Relaxed surfaces of Ca2AlGaO5 (Ima2)

Miller indices refer to the conventional cell with roughly a = 14.6 Å, b = 5.4 Å, c = 5.3 Å. A slab's termination, or an adsorbate's site, needn't be the most stable one. Unless it was free, the lattice is the bulk crystal's, which may come from another functional.

A (010) slab (8 Al, 16 Ca, 8 Ga and 40 O atoms), relaxed in r2SCAN:
72
Lattice="5.2355 0 0 0 14.7272 0 0 0 25.7686" pbc="T T F"
O 1.394 7.425 7.804
O 1.394 14.665 7.804
O 2.011 11.045 8.146
O 4.956 2.01 8.497
O 4.956 5.353 8.497
Ca 2.611 1.58 8.57
Ca 2.611 5.783 8.57
Ga 0.292 11.045 8.579
Ca 2.589 9.033 8.829
Ca 2.589 13.058 8.829
Al 0.119 0.218 8.965
Al 0.119 7.146 8.965
Ga 0.135 3.682 9.105
O 4.916 9.43 9.065
O 4.916 12.661 9.065
O 2.027 3.682 9.333
O 3.79 0.132 9.967
O 3.79 7.232 9.967
O 1.158 0.222 10.405
O 1.158 7.141 10.405
O 4.69 3.682 10.853
Ga 2.814 3.682 11.058
O 2.404 9.384 11.199
O 2.404 12.707 11.199
Ca 5.186 8.94 11.361
Ca 5.186 13.151 11.361
Al 2.561 7.385 11.519
Al 2.561 14.706 11.519
Ca 5.185 1.625 11.729
Ca 5.185 5.739 11.729
O 2.508 2.052 11.806
O 2.508 5.312 11.806
Ga 2.779 11.045 11.882
O 4.652 11.045 12.158
O 3.945 7.501 12.728
O 3.945 14.59 12.728
O 1.327 7.501 13.04
O 1.327 14.59 13.04
O 2.034 11.045 13.61
Ga 0.161 11.045 13.887
Ca 2.567 1.625 14.04
O 5.125 2.052 13.962
O 5.125 5.312 13.962
Ca 2.567 5.739 14.04
Al 5.178 7.385 14.25
Al 5.178 14.706 14.25
Ca 2.568 8.94 14.408
Ca 2.568 13.151 14.408
O 5.022 9.384 14.569
O 5.022 12.707 14.569
Ga 0.196 3.682 14.711
O 2.073 3.682 14.916
O 3.776 0.222 15.364
O 3.776 7.141 15.364
O 1.172 0.132 15.802
O 1.172 7.232 15.802
O 4.645 3.682 16.436
Ga 2.753 3.682 16.663
O 2.298 9.43 16.703
O 2.298 12.661 16.703
Al 2.737 0.218 16.803
Al 2.737 7.146 16.803
Ca 5.207 9.033 16.94
Ca 5.207 13.058 16.94
Ca 5.229 1.58 17.199
Ca 5.229 5.783 17.199
Ga 2.91 11.045 17.19
O 2.339 2.01 17.272
O 2.339 5.353 17.272
O 4.629 11.045 17.622
O 4.011 7.425 17.965
O 4.011 14.665 17.965

A (010) slab (8 Al, 16 Ca, 8 Ga and 40 O atoms), relaxed in r2SCAN with the first 22 atoms held:
72
Lattice="5.2355 0 0 0 14.7272 0 0 0 26.387" pbc="T T F"
O 1.24 0.139 11.833
O 1.24 7.224 11.833
O 3.858 0.139 11.86
O 3.858 7.224 11.86
O 4.691 3.682 12.592
Ga 2.816 3.682 12.824
O 2.444 9.388 12.898
O 2.444 12.703 12.898
Ca 5.201 8.919 13.074
Ca 5.201 13.172 13.074
Al 2.545 0 13.194
Al 2.545 7.364 13.194
Ca 5.201 1.556 13.313
Ca 5.201 5.808 13.313
O 2.444 2.025 13.489
O 2.444 5.339 13.489
Ga 2.816 11.045 13.563
O 4.691 11.045 13.795
O 3.858 7.503 14.527
O 3.858 14.588 14.527
O 1.24 7.503 14.554
O 1.24 14.588 14.554
O 2.196 9.483 7.262
O 2.196 12.608 7.262
Ca 0.075 8.798 7.797
Ca 0.075 13.293 7.797
Ga 2.711 11.045 7.976
O 4.604 11.045 8.345
O 1.217 7.504 9.226
O 3.935 7.54 9.179
O 1.217 14.587 9.226
O 3.935 14.551 9.179
O 2.021 11.045 9.782
Ca 2.616 1.487 10.125
Ca 2.616 5.877 10.125
Ga 0.15 11.045 10.076
O 5.041 2.028 10.288
O 5.041 5.336 10.288
Al 5.173 0.124 10.512
Al 5.173 7.24 10.512
Ca 2.625 8.962 10.517
Ca 2.625 13.128 10.517
Ga 0.218 3.682 10.844
O 5.026 9.455 10.879
O 5.026 12.635 10.879
O 2.117 3.682 11.078
O 2.069 11.045 15.345
Ga 0.172 11.045 15.505
Ca 2.593 1.595 15.637
Ca 2.593 5.768 15.637
O 5.064 2.012 15.731
O 5.064 5.352 15.731
Al 5.173 7.552 15.879
Ca 2.616 8.942 15.873
Ca 2.616 13.148 15.873
Al 5.173 14.539 15.879
O 5.013 9.38 16.12
O 5.013 12.71 16.12
Ga 0.188 3.682 16.27
O 2.063 3.682 16.589
O 1.261 0.095 17.22
O 1.261 7.268 17.22
O 3.877 0.169 17.257
O 3.877 7.194 17.257
O 4.661 3.682 18.094
Ga 2.779 3.682 18.307
Al 2.556 0.277 18.369
Ca 5.229 1.536 18.447
Ca 5.229 5.827 18.447
Al 2.556 7.086 18.369
O 2.387 1.973 18.95
O 2.387 5.391 18.95

A (110) slab (12 Al, 24 Ca, 12 Ga and 60 O atoms), relaxed in r2SCAN with the first 46 atoms held:
108
Lattice="8.2663 0 0 -3.316 9.9322 0 0 0 30.1995" pbc="T T F"
Ca 3.17 1.095 12.148
Ca 1.512 6.061 12.148
O 2.772 3.869 12.152
O 1.114 8.835 12.152
Al 0.904 3.139 12.57
Al -0.754 8.105 12.57
Ca 0.32 0.143 12.992
O 7.238 2.6 12.988
Ca -1.338 5.109 12.992
O 5.58 7.566 12.988
O 1.63 1.996 13.87
O 0.81 4.482 13.895
O -0.028 6.963 13.87
O -0.848 9.449 13.895
O 4.286 1.614 14.126
O 2.628 6.581 14.126
Ga 6.096 1.827 14.181
Ga 4.438 6.793 14.181
O 6.766 0.073 14.4
O 5.108 5.039 14.4
Ca 3.14 3.845 14.453
Ca 1.483 8.811 14.453
Al 2.611 0.949 15.1
Al 0.953 5.915 15.1
Ca 0.447 2.945 15.747
Ca -1.211 7.912 15.747
O 6.423 2.718 15.8
O 4.765 7.684 15.8
Ga 5.905 4.522 16.018
Ga 4.247 9.489 16.018
O 0.871 0.475 16.073
O -0.787 5.441 16.073
O 2.765 2.375 16.33
O 1.927 4.856 16.304
O 1.107 7.342 16.33
O 0.269 9.822 16.304
Ca 4.925 1.681 17.208
O 4.527 4.455 17.212
Ca 3.267 6.647 17.208
O 2.869 9.421 17.212
Al 2.66 3.725 17.63
Al 1.002 8.691 17.63
O 0.728 3.186 18.048
O -0.93 8.152 18.048
Ca 2.076 0.73 18.052
Ca 0.418 5.696 18.052
O 3.518 6.896 7.583
O 5.139 1.842 7.655
Ca 6.731 0.206 7.908
Ca 5.416 4.025 8.088
Al 5.069 7.318 8.112
O -2.036 6.274 8.732
O -2.877 8.816 8.788
Ga 4.141 1.19 9.01
O -0.222 1.384 9.002
O -0.949 3.9 8.988
O 0.714 6.147 9.015
Ga 2.508 6.143 8.979
O 2.395 0.792 9.076
O 3.257 4.418 9.179
Ca 1.168 3.107 9.251
O 1.67 9.403 9.261
Ca -0.368 8.266 9.375
Al 0.807 0.349 10.033
Al -0.701 5.352 9.965
O 4.582 2.167 10.565
O 2.977 7.052 10.569
Ca 6.908 2.376 10.718
Ga 4.036 3.957 10.87
Ca 5.236 7.248 10.899
Ga 2.454 8.866 10.879
O 5.581 4.885 11.085
O 4.031 9.725 11.108
O -0.697 6.764 11.222
O -1.536 9.184 11.223
O 1.02 1.778 11.301
O 0.203 4.312 11.269
O 4.2 0.122 18.91
O 1.698 7.515 18.922
O 3.428 2.636 18.954
O 2.628 5.064 18.995
O 6.086 2.342 19.08
O 4.503 7.148 19.123
Ga -0.385 2.432 19.288
Ca 4.98 4.483 19.3
Ga -1.978 7.419 19.353
Ca 3.288 9.363 19.48
O 0.289 0.691 19.579
O -1.326 5.636 19.674
Al 4.362 1.535 20.169
Al 2.663 6.488 20.23
Ca 2.276 3.557 20.82
Ca 0.766 8.631 20.936
O -0.065 3.219 20.992
O -1.643 8.333 20.963
O 2.746 1.239 21.11
Ga 1.241 0.261 21.174
O 5.417 0.513 21.16
Ga -0.431 5.068 21.223
O 1.197 5.801 21.2
O 2.867 7.938 21.241
O 4.777 3.043 21.444
O 3.937 5.587 21.434
Al 5.084 4.56 22.093
Ca 6.781 1.725 22.184
Ca 4.701 7.823 22.237
O 0.043 0.14 22.522
O -1.667 5.089 22.633

A (310) slab (6 Al, 12 Ca, 6 Ga and 30 O atoms), relaxed in r2SCAN with the first 22 atoms held:
54
Lattice="5.2355 0 0 2.6178 10.9333 0 0 0 25.8879" pbc="T T F"
O 2.444 1.582 10.842
Ca 5.201 1.136 11.071
O 3.858 10.022 11.121
O 6.476 10.041 11.139
Ga 5.434 4.744 11.481
O 2.074 4.916 11.638
Ca 5.201 7.983 11.556
O 2.444 7.797 12.021
Al 2.545 0 12.14
O 5.061 3.136 12.258
O 4.691 6.018 12.642
Ca 2.583 2.951 12.724
Ga 2.816 6.19 12.798
O 3.858 0.892 13.141
O 1.24 0.912 13.159
Ca 2.583 9.797 13.209
O 5.061 9.351 13.437
Al 5.162 1.991 13.954
O 2.444 5.565 14.471
O 1.24 3.071 14.749
Ca 5.201 5.119 14.699
O 3.858 3.091 14.767
O 5.246 6.181 7.305
Ca 5.36 4.123 7.799
O 2.023 0.861 7.974
Ga 0.267 0.615 8.151
O 2.272 3.832 8.505
O 4.609 2.062 8.734
O 7.558 9.995 8.688
Al 5.167 6.881 8.829
Ga 2.732 2.216 9.128
Ca 5.258 9.874 9.166
O 3.883 7.853 9.523
Ca 2.597 5.778 9.584
O 6.484 7.747 9.581
O 4.986 5.305 9.789
Al 2.551 8.883 10.345
Ga 5.446 8.759 15.137
O 7.324 8.844 15.213
Ca 2.578 1.073 15.345
O 5.097 0.82 15.638
O 4.997 7.116 15.803
Al 2.562 3.881 15.947
Ca 2.597 6.89 16.395
O 4.693 9.944 16.352
Ga 2.792 10.134 16.451
O 3.891 4.896 16.776
O 1.259 4.987 16.759
Ca 5.275 2.775 16.91
O 2.41 2.458 17.042
Al 5.164 5.962 17.316
O 2.291 9.459 18.023
Ca 5.345 9.142 18.461
O 5.16 7.059 18.581

A (011) slab (6 Al, 12 Ca, 6 Ga and 30 O atoms), relaxed in r2SCAN with the first 18 atoms held:
54
Lattice="7.5126 0 0 -3.7563 7.3636 0 0 0 24.7965" pbc="T T F"
O 5.813 2.025 11.265
O -1.7 5.339 11.265
Al 2.198 0 11.543
Al 5.955 0 11.543
Ga 1.745 3.682 11.481
O 0.327 0.139 11.556
O 0.327 7.224 11.556
O 2.481 2.025 11.677
O 2.481 5.339 11.677
Ga -1.482 3.682 11.995
O 0.271 3.682 12.664
O 5.996 0.139 13.414
Ca 4.018 1.556 13.365
Ca 4.018 5.808 13.365
O -1.517 7.224 13.414
Ca 0.433 1.556 13.532
O 4.89 3.682 13.502
Ca 0.433 5.808 13.532
O 3.987 0.087 7.762
O 1.933 1.963 7.765
O 1.933 5.401 7.765
O -3.526 7.277 7.762
Al 2.108 0.139 7.864
Ga 5.438 3.682 7.927
Al 2.108 7.224 7.864
O 5.951 2.001 7.967
O -1.561 5.362 7.967
Ga 2.148 3.682 8.221
O 3.889 3.682 8.972
Ca 0.161 1.58 9.451
Ca 0.161 5.783 9.451
Ca 4.084 1.53 9.643
Ca 4.084 5.834 9.643
O 2.153 0.106 9.707
O 2.153 7.258 9.707
O 0.977 3.682 9.803
O 2.192 1.989 15.202
Ga 5.567 3.682 15.211
O 2.192 5.375 15.202
Al 6.049 0.037 15.278
O 4.17 0.096 15.331
O -3.343 7.268 15.331
Al -1.464 7.326 15.278
O 6.266 2.019 15.527
O -1.247 5.345 15.527
Ga 2.369 3.682 15.911
O 4.171 3.682 16.544
Ca 0.475 1.623 17.007
Ca 0.475 5.74 17.007
Ca 4.203 1.454 17.094
Ca 4.203 5.91 17.094
O 2.286 0.055 17.254
O 2.286 7.309 17.254
O 1.234 3.682 17.366

A (211) slab (8 Al, 16 Ca, 8 Ga and 40 O atoms), relaxed in r2SCAN with the first 27 atoms held:
72
Lattice="7.5126 0 0 -0.1077 8.2656 0 0 0 27.7778" pbc="T T F"
O 5.598 1.101 11.579
Ca -0.062 5.223 11.823
O 2.265 0.914 11.946
Ca 3.866 5.148 11.972
Ga 1.529 2.479 12.524
O 1.916 6.462 12.511
O 5.673 6.711 12.637
Ga 5.815 2.246 12.982
O 5.598 4.054 13.084
Ca 3.695 7.995 13.237
Ca 0.11 7.919 13.385
O 2.265 3.867 13.451
O 0.055 1.942 13.578
O 0.111 5.601 14.2
O 4.675 1.561 14.325
Al 1.983 5.731 14.252
Al 5.739 5.731 14.252
O 3.868 5.849 14.327
O 1.841 7.661 14.924
Ca 3.802 3.518 15.168
Ca 0.217 3.442 15.317
O 6.022 7.474 15.291
Ga 5.393 0.774 15.869
O 5.78 4.757 15.856
O 2.024 5.005 15.982
Ga 2.166 0.54 16.327
O 1.949 2.348 16.429
O -0.009 0.682 7.447
O 3.785 0.86 7.447
O 5.165 5.496 7.679
Al 5.654 1.081 7.809
Al 1.857 1.172 7.802
O 1.608 2.809 8.267
Ca 7.137 6.636 8.484
Ca 3.633 6.918 8.46
O 5.756 2.563 8.756
Ga 5.163 4.293 9.019
O 5.536 8.159 9.157
O 1.977 0.198 9.271
O 1.629 5.816 9.523
Ga 1.915 4.007 9.57
Ca 7.455 1.45 9.973
Ca 3.874 1.448 10.132
O 3.673 3.776 10.112
O 5.889 5.551 10.243
O 3.737 7.29 10.821
Al 1.852 7.423 10.857
Al 5.626 7.379 10.92
O 0.002 7.57 10.94
O 0.846 3.298 10.975
Ca 0.087 6.263 16.614
O 6.2 2.157 16.725
Ca 3.96 6.242 16.724
O 3.93 0.293 16.92
O 3.978 3.88 17.5
Al 5.819 3.855 17.527
Al 2.105 3.937 17.59
O 0.175 4.096 17.607
O 1.031 8.097 17.773
O 5.639 6.049 18.374
Ca 0.19 1.809 18.475
O 2.232 5.577 18.539
Ca 4.1 1.502 19.045
O 2.077 3.029 19.261
O 5.814 3.46 19.341
Ga 1.824 7.216 19.297
Ga 6.254 7.315 19.483
O 6.139 0.749 19.598
Ca 4.027 4.805 19.638
Ca 0.309 4.486 19.819
O 3.345 7.8 19.98
O 0.282 6.688 20.259
